Relaxed surfaces of Zn3Sn2P4Te (F222)

Miller indices refer to the conventional cell with roughly a = 5.7 Å, b = 28.6 Å, c = 17.2 Å. A slab's termination, or an adsorbate's site, needn't be the most stable one. Unless it was free, the lattice is the bulk crystal's, which may come from another functional.

A (011) slab (48 P, 24 Sn, 12 Te and 36 Zn atoms), relaxed in r2SCAN+rVV10:
120
Lattice="11.4297 0 0 0 16.6685 0 0 0 29.0038" pbc="T T F"
Te 3.714 7.936 7.229
P 1.665 1.96 7.524
P 10.16 12.291 7.838
P 4.454 12.207 7.852
Zn 0.142 0.383 8.049
P 6.303 1.159 7.954
Sn 8.3 14.229 8.091
Sn 2.917 14.34 8.135
Zn 3.127 10.348 8.168
Te 7.211 5.654 8.263
Te 1.742 6.218 8.313
Zn 8.596 10.842 8.434
Zn 0.138 3.16 8.635
Zn 5.926 3.406 8.593
P 4.816 16.549 9.048
Zn 5.659 7.619 9.106
P 9.946 16.028 9.195
P 6.992 9.668 9.497
Sn 8.346 1.3 9.638
Zn 0.267 7.912 9.589
P 1.37 9.923 9.614
Sn 2.968 1.516 9.689
Sn 5.626 11.851 10.028
Sn 11.387 12.005 10.012
P 9.85 3.438 10.08
P 4.232 3.624 10.174
Zn 8.48 5.362 10.538
P 7.194 13.775 10.484
P 1.582 13.89 10.459
Zn 2.876 5.481 10.698
P 9.946 7.237 10.939
P 4.297 7.318 11.021
Zn 0.128 15.689 10.957
Zn 5.904 15.716 10.983
Sn 8.552 9.311 11.497
P 1.44 0.896 11.626
Sn 2.869 9.349 11.599
P 7.153 0.9 11.809
P 9.983 11.335 12.04
Sn 5.689 2.939 12.124
Sn 11.388 2.888 12.062
P 4.283 11.349 12.124
Zn 2.818 13.199 12.321
Zn 8.517 13.165 12.302
P 1.487 4.88 12.514
P 7.261 4.893 12.541
Sn 11.404 6.838 13.006
Sn 5.73 6.852 13.027
Te 10.01 15.215 13.009
Te 4.28 15.268 12.977
Zn 2.767 0.636 13.565
Zn 8.561 0.607 13.639
P 1.399 8.841 13.592
P 7.163 8.864 13.557
Zn 11.386 10.714 13.824
Zn 5.703 10.703 13.882
P 4.144 2.497 14.07
P 9.88 2.5 14.056
Zn 2.82 4.428 14.502
Zn 8.556 4.428 14.502
Te 1.428 12.762 14.502
Te 7.156 12.762 14.502
P 4.144 6.358 14.934
P 9.88 6.355 14.948
Zn 5.703 14.82 15.121
Zn 11.386 14.81 15.18
P 1.399 0.014 15.412
Zn 2.767 8.219 15.439
Zn 8.561 8.248 15.365
P 7.163 16.66 15.447
Sn 5.73 2.004 15.977
Sn 11.404 2.018 15.998
Te 4.28 10.256 16.026
Te 10.01 10.309 15.994
P 1.487 3.975 16.489
P 7.261 3.962 16.463
Zn 2.818 12.324 16.683
Zn 8.517 12.359 16.702
Sn 5.689 5.917 16.88
Sn 11.388 5.967 16.942
P 4.283 14.174 16.879
P 9.983 14.189 16.964
P 7.153 7.955 17.195
P 1.44 7.959 17.378
Sn 2.869 16.175 17.405
Sn 8.552 16.213 17.507
P 4.297 1.537 17.983
Zn 0.128 9.834 18.047
Zn 5.904 9.808 18.02
P 9.946 1.618 18.065
Zn 2.876 3.374 18.306
Zn 8.48 3.493 18.466
P 1.582 11.633 18.545
P 7.194 11.748 18.52
P 4.232 5.231 18.83
P 9.85 5.417 18.924
Sn 11.387 13.519 18.992
Sn 5.626 13.672 18.975
Sn 2.968 7.339 19.314
Zn 0.267 0.943 19.415
Sn 8.346 7.555 19.366
P 1.37 15.6 19.389
P 6.992 15.855 19.507
P 9.946 9.495 19.809
Zn 5.659 1.236 19.898
P 4.816 8.974 19.956
Zn 5.926 5.449 20.41
Zn 0.138 5.695 20.369
Zn 8.596 14.682 20.569
Te 1.742 2.637 20.691
Te 7.211 3.201 20.741
Zn 3.127 15.176 20.836
Sn 2.917 11.183 20.868
Sn 8.3 11.295 20.913
P 6.303 7.696 21.05
Zn 0.142 8.472 20.955
P 10.16 13.233 21.166
P 4.454 13.317 21.152
P 1.665 6.895 21.48
Te 3.714 0.919 21.775

A (011) slab (24 P, 12 Sn, 6 Te and 18 Zn atoms), relaxed in r2SCAN+rVV10 with the first 24 atoms held:
60
Lattice="5.7148 0 0 0 16.6685 0 0 0 28.5041" pbc="T T F"
P 1.429 0.912 11.604
Sn 2.857 9.292 11.577
Sn 0 2.944 12.036
P 4.286 11.314 12.094
Zn 2.866 13.171 12.366
P 1.539 4.888 12.568
Sn 0 6.845 13.048
Te 4.286 15.258 13
Zn 2.786 0.651 13.528
P 1.437 8.838 13.623
Zn 5.706 10.684 13.862
P 4.176 2.503 14.002
Zn 2.857 4.428 14.502
Te 1.429 12.762 14.502
P 4.176 6.352 15.002
Zn 5.706 14.84 15.142
P 1.437 0.017 15.381
Zn 2.786 8.204 15.475
Sn 0 2.01 15.956
Te 4.286 10.265 16.003
P 1.539 3.967 16.436
Zn 2.866 12.353 16.637
P 4.286 14.21 16.909
Sn 0 5.911 16.968
Te 3.729 7.901 7.291
P 1.709 1.898 7.443
Zn 0.269 0.225 7.948
P 4.34 12.216 7.872
Zn 3.06 10.325 8.198
Sn 2.573 14.173 8.191
Te 1.736 6.171 8.359
Zn 0.272 3.226 8.549
Zn 5.646 7.939 9.226
P 4.328 15.981 9.16
Sn 2.947 1.396 9.604
P 1.288 9.822 9.602
P 4.285 3.569 10.039
Sn 5.61 11.914 10.02
P 1.505 13.779 10.561
Zn 2.855 5.449 10.67
P 4.302 7.261 11.027
Zn 0.146 15.651 10.955
P 1.431 7.96 17.288
Sn 2.882 16.229 17.414
P 4.255 1.609 18.018
Zn 0.178 9.823 18.025
Zn 2.794 3.473 18.391
P 1.622 11.671 18.527
P 4.124 5.332 18.894
Sn 0.014 13.591 18.939
Sn 2.736 7.448 19.367
P 1.364 15.803 19.434
Zn 0.285 1.287 19.542
P 4.774 8.949 19.944
Zn 0.161 5.49 20.4
Zn 2.957 14.617 20.515
Te 1.481 3.218 20.718
Sn 2.98 11.049 20.881
P 0.607 7.717 21.035
P 4.556 13.209 21.131

A (021) slab (24 P, 12 Sn, 6 Te and 18 Zn atoms), relaxed in r2SCAN+rVV10 with the first 22 atoms held:
60
Lattice="5.7148 0 0 -2.8574 22.3437 0 0 0 25.0865" pbc="T T F"
Te 4.286 2.817 10.836
Zn 2.849 4.99 10.755
Zn 2.849 0.644 10.917
P 1.437 21.166 11.299
Sn 0 19.096 11.412
P 1.539 17.09 11.604
Sn 0 15.079 11.742
Zn 0.071 11.076 11.97
P 1.429 13.018 12.004
P 1.421 9.149 12.316
Sn 0 7.058 12.454
P 1.429 4.978 12.632
Zn 0.009 3.135 12.987
Te 1.429 0.955 13.076
Zn 2.786 21.178 13.257
P -1.539 19.273 13.42
Zn 2.857 17.292 13.582
P -1.539 15.311 13.744
Zn 2.786 13.406 13.907
Te -1.429 11.286 14.088
Zn 2.866 9.106 14.177
P 4.286 7.263 14.532
Te 1.412 17.053 7.318
P 0.52 21.583 7.617
P 1.474 12.818 7.784
Zn 0.129 19.241 7.93
P 1.5 8.781 8.101
Zn 0.338 14.784 8.205
Te 1.661 4.746 8.372
Zn 0.451 10.84 8.512
P 1.77 0.265 8.866
Zn 0.332 6.967 8.891
Zn 0.734 2.481 9.069
Sn 2.665 20.974 9.148
P -1.613 18.861 9.414
Zn 2.78 16.921 9.574
P -1.468 15.058 9.687
Sn 2.837 12.941 9.838
P -1.327 10.941 10.074
Sn 2.837 8.939 10.166
P 4.273 6.825 10.418
Sn 2.845 5.225 14.704
P 4.197 3.065 14.825
Zn 2.89 1.131 15.233
P 1.344 21.516 15.153
Sn -0.005 19.372 15.419
P 1.515 17.393 15.571
Zn 0.484 11.435 15.799
Sn -0.092 15.391 15.774
P 1.563 13.489 15.955
Zn 0.3 7.226 16.069
Sn 0.329 3.294 16.431
Te 1.667 9.32 16.631
Sn -2.511 21.551 16.749
P 1.544 5.397 16.886
Zn 3.204 17.596 17.14
P 1.568 1.311 17.274
P -1.307 19.573 17.603
P -1.28 15.764 17.952
Sn 2.371 14.303 18.293

A (103) slab (72 P, 36 Sn, 18 Te and 54 Zn atoms), relaxed in r2SCAN+rVV10:
180
Lattice="12.1361 0 0 0 28.5684 0 0 0 24.6704" pbc="T T F"
Te 6.201 7.149 6.887
P 1.995 7.197 6.91
Te 6.137 18.553 6.917
P 6.15 12.951 7.016
P 2.073 18.564 7.004
Te 6.144 24.441 6.98
P 1.892 1.413 7.096
P 6.068 1.466 7.124
P 2.011 13.012 7.1
P 10.001 12.996 7.078
P 1.997 24.493 7.061
P 10.118 1.427 7.17
P 10.103 7.122 7.151
P 10.124 18.614 7.177
P 10.076 24.402 7.222
Zn 4.106 12.001 7.542
Zn 3.927 6.13 7.552
Zn 3.899 23.35 7.647
Sn 0.089 5.953 7.718
Zn 8.086 11.809 7.683
Sn 12.013 11.817 7.704
Zn 3.941 17.402 7.723
Sn 8.06 0.179 7.817
Sn 3.939 0.279 7.763
Zn 12.107 0.278 7.8
Zn 8.247 5.867 7.777
Sn 0.097 17.422 7.79
Zn 8.24 17.352 7.755
Zn 8.215 23.137 7.83
Sn 0.066 23.235 7.799
Zn 1.886 8.478 8.912
Zn 1.906 19.851 9.001
Te 4.052 9.927 9.113
Sn 6.114 14.182 9.135
Zn 1.969 25.73 9.113
Zn 1.955 2.55 9.201
Te 4.067 4.142 9.209
Zn 6.215 8.426 9.201
P 8.003 9.971 9.177
Zn 10.107 14.159 9.174
Zn 6.221 19.802 9.224
Te 4.069 21.324 9.228
Zn 6.186 2.622 9.277
Sn 10.122 2.745 9.339
P 8.02 4.129 9.304
Sn 10.074 8.539 9.255
P 0.062 9.924 9.332
Sn 2.068 14.281 9.268
P 8.218 15.606 9.266
P 4.12 15.736 9.327
Sn 10.103 19.949 9.311
P 8.013 21.363 9.314
Zn 6.05 25.629 9.327
P 4.031 26.92 9.349
P 0.043 27.097 9.332
P 0.123 4.082 9.387
P 0.087 21.33 9.414
Sn 10.094 25.672 9.402
P 12.033 15.58 9.451
P 7.96 27.02 9.574
P 10.182 12.775 11.15
Zn 12.034 5.608 11.227
Te 2.047 7.089 11.199
P 6.042 7.063 11.166
Zn 0.019 11.452 11.191
P 2.055 12.682 11.234
P 6.042 18.452 11.196
P 6.132 1.294 11.252
P 2.042 1.422 11.315
P 10.166 7.046 11.33
Sn 8.082 11.348 11.304
Zn 4.08 11.417 11.302
P 6.008 12.804 11.312
Zn 4.191 16.966 11.334
Sn 8.132 17.034 11.349
Te 2.046 18.47 11.282
Zn 12.04 22.792 11.294
P 6.003 24.208 11.266
Te 2.05 24.271 11.331
P 10.022 1.317 11.43
Zn 4.201 5.605 11.39
Sn 8.091 5.6 11.385
Zn 12.027 16.986 11.376
P 10.19 18.495 11.409
Sn 8.092 22.789 11.426
Sn 4.03 28.427 11.412
Sn 0.006 28.487 11.443
Zn 4.163 22.726 11.461
P 10.174 24.234 11.488
Zn 8.08 28.498 11.475
Zn 10.017 8.442 13.21
Sn 6.088 8.505 13.244
P 4.006 9.949 13.182
Sn 2.039 14.203 13.227
Zn 6.101 14.214 13.196
P 4.158 15.601 13.241
Zn 2.154 2.702 13.294
Sn 6.048 2.75 13.321
Zn 9.989 2.681 13.336
P 3.991 4.211 13.261
Te 12.13 9.986 13.339
Sn 10.151 14.143 13.259
Sn 6.089 19.884 13.286
Zn 9.98 19.89 13.28
P 4.015 21.33 13.34
Te 12.135 4.186 13.389
Zn 2.141 8.507 13.376
P 8.177 9.924 13.405
P 8.049 15.578 13.418
P 0.002 15.707 13.356
Zn 2.147 19.892 13.443
Sn 6.099 25.632 13.367
Zn 10.1 25.701 13.368
P 12.125 26.967 13.436
P 8.173 27.089 13.359
P 8.139 4.168 13.474
P 8.138 21.347 13.504
Te 12.134 21.373 13.471
Zn 2.025 25.736 13.479
P 3.999 27.059 13.52
P 6.22 12.735 15.096
P 2.148 1.295 15.219
P 10.061 1.452 15.344
P 1.957 7.046 15.257
Zn 8.131 11.345 15.343
Sn 4.086 11.388 15.269
P 10.149 12.636 15.321
P 2.002 12.813 15.338
Sn 4.058 17.03 15.332
P 1.921 18.366 15.283
P 1.982 24.208 15.338
P 5.963 1.322 15.404
Zn 7.96 5.518 15.447
Sn 4.077 5.665 15.359
Te 10.111 7.04 15.443
P 6.168 7.079 15.357
Zn 7.995 16.906 15.393
P 6.161 18.414 15.367
Sn 4.106 22.823 15.416
Sn 12.112 28.566 15.402
Zn 0.089 16.834 15.47
Te 10.113 18.427 15.462
Zn 7.966 22.71 15.469
P 6.177 24.255 15.493
Zn 4.073 28.443 15.496
Sn 8.067 28.466 15.536
Zn 0.076 11.445 15.558
Te 10.128 24.211 15.558
Zn 0.139 5.567 15.669
Zn 0.159 22.762 15.759
Zn 5.965 8.853 16.841
Sn 1.947 3.138 16.881
Zn 5.94 3.068 16.915
Zn 10.24 3.118 16.947
Sn 1.979 8.95 16.872
Sn 6.12 14.463 16.853
Zn 2.073 14.563 16.871
Sn 10.242 14.563 16.907
Zn 5.934 20.152 16.893
Zn 10.281 9.066 17.024
Sn 1.956 20.238 16.952
Sn 2.168 26.101 16.967
Zn 6.095 26.093 16.988
Zn 10.253 20.414 17.118
Zn 10.075 26.285 17.129
P 4.105 10.118 17.449
P 4.056 4.33 17.493
P 4.062 15.711 17.5
P 8.113 15.75 17.546
P 4.078 21.406 17.519
P 0.048 10.209 17.609
P 0.152 15.697 17.575
P 0.034 27.296 17.57
P 4.18 27.28 17.593
P 12.108 4.28 17.667
Te 8.037 10.157 17.691
P 8.031 27.235 17.655
Te 8.044 4.269 17.754
Te 7.98 21.433 17.783
P 0.05 21.481 17.76

A (150) slab (72 P, 36 Sn, 18 Te and 54 Zn atoms), relaxed in r2SCAN+rVV10:
180
Lattice="17.1815 0 0 0 20.203 0 0 0 24.6554" pbc="T T F"
Te 4.37 3.944 6.896
Te 4.376 8.107 6.88
P 10.006 3.973 7.001
P 15.917 4.002 7.001
P 9.996 8.084 7.026
P 15.947 8.105 6.971
Te 4.401 12.239 6.951
P 4.404 0.007 7.107
P 10.055 12.159 7.139
P 15.781 12.246 7.087
P 10.005 20.034 7.054
P 15.792 16.07 7.165
P 10.026 16.186 7.187
P 15.865 20.169 7.154
P 4.396 16.17 7.255
Zn 14.954 6.068 7.443
Zn 14.947 10.123 7.475
Zn 14.839 2.048 7.582
Sn 8.831 1.854 7.712
Zn 3.123 6.025 7.726
Sn 8.776 6.006 7.705
Zn 3.088 10.169 7.716
Zn 3.189 1.824 7.808
Sn 8.779 10.12 7.774
Sn 8.762 14.158 7.839
Zn 14.625 14.152 7.764
Zn 3.134 14.299 7.815
Sn 14.622 18.089 7.781
Zn 8.853 18.155 7.82
Sn 3.215 18.269 7.873
Te 12.777 6.069 9.015
Te 12.752 1.967 9.145
Zn 5.742 3.985 9.13
Sn 17.163 4.045 9.12
Zn 5.739 8.078 9.123
Sn 17.153 8.116 9.112
Te 12.794 10.14 9.072
Zn 5.674 20.128 9.146
Zn 11.147 4.033 9.167
Zn 11.157 8.112 9.194
Sn 17.092 12.162 9.157
P 12.774 14.065 9.24
Zn 17.069 16.139 9.192
Zn 11.148 20.084 9.156
P 6.938 1.953 9.334
P 6.932 6.041 9.346
P 1.474 6.077 9.337
P 1.458 10.165 9.34
Zn 5.596 12.147 9.296
Zn 11.272 12.236 9.297
P 1.353 14.26 9.279
Sn 11.374 16.151 9.348
P 7.096 18.232 9.347
Sn 0.012 20.201 9.288
P 1.498 2.02 9.375
P 6.904 10.131 9.382
Sn 5.66 16.17 9.426
P 12.712 18.285 9.388
P 1.328 18.046 9.482
P 7.01 14.03 9.565
Zn 14.406 6.088 11.135
P 15.641 16.203 11.145
Zn 14.392 2.049 11.225
P 9.956 4.02 11.229
P 15.627 4.058 11.168
P 15.609 8.126 11.156
P 4.191 12.081 11.234
P 9.894 12.194 11.235
Zn 14.29 18.164 11.225
P 15.567 20.184 11.233
Te 4.254 4.032 11.321
Te 4.224 8.131 11.287
P 9.982 8.096 11.263
Zn 14.316 10.128 11.262
P 15.701 12.053 11.321
Sn 14.215 14.099 11.333
P 10.007 20.181 11.267
Zn 2.622 1.993 11.443
Sn 8.443 1.973 11.402
Zn 2.613 6.066 11.38
Sn 8.459 6.059 11.394
Sn 8.449 10.107 11.419
Zn 2.685 10.255 11.351
Zn 8.514 14.131 11.447
Sn 2.779 14.171 11.373
P 9.904 16.062 11.411
Zn 2.725 18.044 11.43
Te 4.258 20.157 11.412
P 4.237 16.221 11.531
Sn 8.484 18.171 11.46
P 12.828 10.04 13.124
Zn 11.213 4.065 13.212
Te 12.848 6.104 13.243
Sn 17.075 8.09 13.195
Zn 11.316 8.217 13.225
P 1.314 10.199 13.244
Zn 17.105 12.13 13.209
Sn 17.04 16.154 13.237
Sn 17.049 -0.001 13.261
Te 12.845 2.026 13.334
Sn 17.033 4.085 13.253
Sn 11.37 12.09 13.282
Sn 5.624 12.162 13.322
P 7.11 14.208 13.334
Zn 11.276 16.006 13.304
Zn 11.203 20.195 13.276
P 1.366 2.038 13.427
Zn 5.802 4.009 13.43
P 1.416 6.08 13.388
P 6.976 6.077 13.422
Zn 5.699 8.097 13.43
P 1.304 14.067 13.421
P 12.781 14.18 13.421
Zn 5.725 16.133 13.393
Te 12.814 18.13 13.369
P 1.391 18.165 13.392
P 7.036 2 13.488
P 7.051 10.058 13.51
P 7.018 18.135 13.5
Zn 5.815 20.173 13.521
P 15.601 12.231 15.09
P 9.919 8.215 15.174
Sn 14.25 10.091 15.229
P 15.523 0.017 15.309
P 10.089 4.039 15.28
P 15.529 4.105 15.322
P 4.121 7.976 15.267
P 15.687 8.029 15.309
Sn 2.784 10.11 15.308
P 10.048 16.096 15.315
P 15.495 16.13 15.274
P 10.065 20.184 15.318
Sn 8.602 6.06 15.367
P 9.944 12.001 15.377
P 4.183 12.196 15.416
Zn 2.681 14.025 15.358
Zn 14.187 14.114 15.36
Zn 2.556 2.025 15.489
Sn 8.572 2.013 15.536
Zn 14.333 2.073 15.526
Te 4.161 4.091 15.51
Zn 14.264 6.133 15.509
Zn 2.558 6.177 15.499
Zn 8.479 10.122 15.464
Sn 8.501 14.099 15.499
Zn 2.566 18.149 15.461
Sn 8.562 18.145 15.544
Zn 14.33 18.184 15.532
Te 4.203 16.121 15.583
Te 4.186 20.192 15.641
Zn 11.78 4.234 16.848
Sn 11.805 7.992 16.783
Zn 0.263 8.106 16.836
Zn 11.725 11.962 16.841
Sn 0.171 12.103 16.816
Zn 11.713 0.033 16.93
Sn 0.241 4.204 16.943
Sn 6.031 8.172 16.874
Zn 6.034 12.109 16.892
Sn 0.189 16.141 16.882
Zn 11.679 16.092 16.939
Sn 0.185 0.052 16.951
Zn 6.248 4.01 17.073
Zn 6.356 16.138 17.18
Zn 6.363 20.193 17.213
P 12.987 10.091 17.401
P 7.274 6.092 17.502
P 12.995 6.051 17.548
P 1.435 10.075 17.468
P 7.202 10.191 17.491
P 1.464 14.102 17.516
P 1.415 6.227 17.601
P 7.19 14.015 17.569
P 1.405 18.177 17.629
P 1.415 2.085 17.654
P 7.326 2.057 17.654
Te 12.992 14.022 17.704
P 7.356 18.156 17.684
Te 12.961 2.114 17.76
Te 12.966 18.154 17.775

A (053) slab (72 P, 36 Sn, 18 Te and 54 Zn atoms), relaxed in r2SCAN+rVV10:
180
Lattice="5.7148 0 0 0 60.6743 0 0 0 24.6893" pbc="T T F"
Te 4.319 12.176 6.85
Te 4.329 0.07 6.896
P 4.365 20.325 6.905
Te 4.321 36.516 6.881
P 4.332 16.196 7.024
P 4.403 56.515 7.012
P 4.274 8.083 7.065
P 4.451 24.368 7.065
P 4.455 32.29 7.066
P 4.326 40.482 7.145
P 4.185 4.094 7.197
P 4.436 28.318 7.219
P 4.324 44.589 7.152
P 4.342 48.674 7.269
P 4.349 52.467 7.279
Zn 3.111 14.291 7.637
Sn 3.181 18.329 7.619
Zn 3.403 22.341 7.571
Zn 3.318 34.224 7.602
Zn 3.318 58.481 7.602
Zn 3.202 6.136 7.707
Zn 3.128 9.979 7.655
Zn 3.073 38.599 7.748
Zn 3.068 2.164 7.754
Sn 3.145 26.263 7.786
Sn 3.169 30.37 7.787
Sn 3.152 54.614 7.814
Sn 3.141 42.54 7.885
Sn 3.125 46.623 7.919
Zn 3.142 50.597 7.955
Zn 5.614 20.132 8.908
Sn 5.63 8.106 9.127
P 1.337 10.224 9.142
Zn 5.61 12.106 9.145
P 1.342 14.032 9.128
Te 1.309 22.346 9.123
Zn 5.569 56.462 9.093
Zn 5.518 0.165 9.239
Sn 5.608 4.082 9.219
Sn 5.678 16.135 9.161
Zn 5.498 24.486 9.214
Zn 5.53 32.221 9.208
Te 1.31 34.387 9.225
Zn 5.539 36.562 9.211
Zn 5.645 44.572 9.187
Te 1.309 58.649 9.22
P 1.319 1.98 9.285
P 1.454 6.095 9.284
P 1.318 18.28 9.289
Zn 5.66 28.346 9.33
P 1.338 38.384 9.271
Sn 5.62 40.46 9.324
P 1.239 26.361 9.426
P 1.246 30.333 9.401
Sn 5.656 52.564 9.434
P 1.263 42.611 9.492
Sn 5.624 48.613 9.452
P 1.479 50.561 9.547
P 1.34 54.651 9.534
P 1.29 46.478 9.564
Zn 2.794 18.09 11.139
Zn 2.869 6.111 11.182
Sn 2.768 10.101 11.213
P 4.326 12.127 11.168
Sn 2.783 14.121 11.209
Te 4.206 20.298 11.181
P 4.184 24.296 11.224
P 4.197 32.444 11.194
P 4.173 36.321 11.159
P 4.17 60.664 11.207
P 4.238 8.062 11.286
P 4.214 16.217 11.253
Zn 2.768 42.373 11.345
Sn 2.742 2.088 11.381
P 4.209 4.158 11.371
Zn 2.705 22.438 11.356
P 4.332 28.366 11.35
Sn 2.777 30.365 11.435
Zn 2.808 34.373 11.394
Sn 2.752 38.41 11.382
P 4.189 40.491 11.425
Te 4.203 44.549 11.383
Te 4.223 56.629 11.362
Zn 2.733 58.8 11.445
Sn 2.765 26.371 11.462
Zn 2.7 46.693 11.514
P 4.095 48.594 11.473
P 4.113 52.574 11.45
Zn 2.722 54.504 11.495
Zn 2.801 50.606 11.558
Zn 5.659 12.144 13.132
Zn 5.59 3.949 13.245
Zn 5.58 8.246 13.195
P 1.256 10.176 13.239
P 1.238 14.156 13.216
Zn 5.557 16.056 13.176
Sn 5.623 36.378 13.227
Te 1.365 6.12 13.327
Te 1.345 18.201 13.306
Zn 5.625 20.376 13.344
P 1.331 22.258 13.265
Sn 5.609 24.339 13.308
Zn 5.665 28.376 13.296
Sn 5.634 32.385 13.254
P 1.474 34.383 13.339
Zn 5.563 40.311 13.333
P 1.352 58.591 13.318
Sn 5.599 60.661 13.309
P 1.357 46.532 13.436
P 1.381 54.687 13.403
P 1.312 2.085 13.482
P 1.316 26.428 13.53
P 1.339 30.305 13.495
P 1.327 38.453 13.466
Te 1.348 42.451 13.509
Sn 5.641 48.628 13.481
P 1.469 50.622 13.522
Sn 5.625 52.648 13.477
Zn 0.012 56.638 13.508
Zn 5.652 44.66 13.551
P 4.336 12.188 15.142
P 4.147 16.271 15.125
P 4.197 8.098 15.155
Sn 2.767 14.136 15.238
P 4.12 20.138 15.198
Sn 2.799 10.185 15.255
P 4.104 32.416 15.289
P 4.097 36.389 15.263
P 4.177 0.095 15.404
Sn 2.762 22.289 15.365
P 4.196 24.365 15.418
Zn 2.802 34.404 15.359
P 4.175 44.47 15.401
P 4.311 56.655 15.405
Zn 2.661 1.91 15.45
Te 4.166 4.1 15.469
Zn 2.788 18.177 15.503
Zn 2.682 26.187 15.478
Te 4.168 28.362 15.464
Zn 2.673 30.529 15.481
Zn 2.641 38.263 15.476
Sn 2.821 46.615 15.528
Zn 2.752 50.643 15.545
P 4.195 52.525 15.548
Sn 2.75 58.667 15.47
Zn 2.712 6.287 15.596
Te 4.167 40.403 15.567
P 4.199 48.717 15.561
Sn 2.772 54.643 15.562
Zn 2.756 42.618 15.782
Zn 0.285 12.153 16.734
Sn 0.267 16.126 16.77
Sn 0.284 20.209 16.804
Sn 0.295 8.135 16.876
Zn 0.215 24.151 16.942
Sn 0.312 32.379 16.902
Sn 0.288 36.487 16.903
Zn 0.211 60.586 16.936
Zn 0.271 52.77 17.034
Zn 0.344 56.613 16.983
Zn 0.46 4.268 17.087
Zn 0.461 28.525 17.087
Zn 0.545 40.408 17.118
Sn 0.323 44.421 17.071
Zn 0.253 48.459 17.053
P 1.491 10.283 17.41
P 1.484 14.075 17.42
P 1.467 18.16 17.537
P 1.468 22.267 17.544
P 1.578 34.431 17.47
P 1.327 58.655 17.492
P 1.598 30.46 17.623
P 1.594 38.382 17.624
P 1.416 54.666 17.625
P 1.546 6.234 17.677
P 1.475 46.554 17.665
Te 1.472 2.005 17.793
Te 1.463 26.234 17.809
P 1.507 42.425 17.784
Te 1.461 50.573 17.84
